Relaxed crystal structures

CdS (P63mc), relaxed in r2SCAN:
{"group": "P6_3mc", "cell": {"a": 4.158, "c": 13.54}, "sites": [["Cd", "2a", 0, 0, 0], ["Cd", "2b", "1/3", "2/3", 0.2502], ["S", "2a", 0, 0, 0.188], ["S", "2b", "1/3", "2/3", 0.4382]]}

CdSe (P63mc), relaxed in r2SCAN:
{"group": "P6_3mc", "cell": {"a": 4.338, "c": 14.144}, "sites": [["Cd", "2a", 0, 0, 0], ["Cd", "2b", "1/3", "2/3", 0.2502], ["Se", "2a", 0, 0, 0.1877], ["Se", "2b", "1/3", "2/3", 0.438]]}

ZnSe (P63mc), relaxed in r2SCAN:
{"group": "P6_3mc", "cell": {"a": 4.004, "c": 13.1}, "sites": [["Zn", "2a", 0, 0, 0], ["Zn", "2b", "1/3", "2/3", 0.2499], ["Se", "2a", 0, 0, 0.187], ["Se", "2b", "1/3", "2/3", 0.4374]]}

ZnTe (P63mc), relaxed in r2SCAN:
{"group": "P6_3mc", "cell": {"a": 4.315, "c": 14.158}, "sites": [["Zn", "2a", 0, 0, 0], ["Zn", "2b", "1/3", "2/3", 0.2496], ["Te", "2a", 0, 0, 0.1866], ["Te", "2b", "1/3", "2/3", 0.4371]]}

CdTe (P63mc), relaxed in r2SCAN:
{"group": "P6_3mc", "cell": {"a": 4.631, "c": 15.161}, "sites": [["Cd", "2a", 0, 0, 0], ["Cd", "2b", "1/3", "2/3", 0.2499], ["Te", "2a", 0, 0, 0.1871], ["Te", "2b", "1/3", "2/3", 0.4374]]}
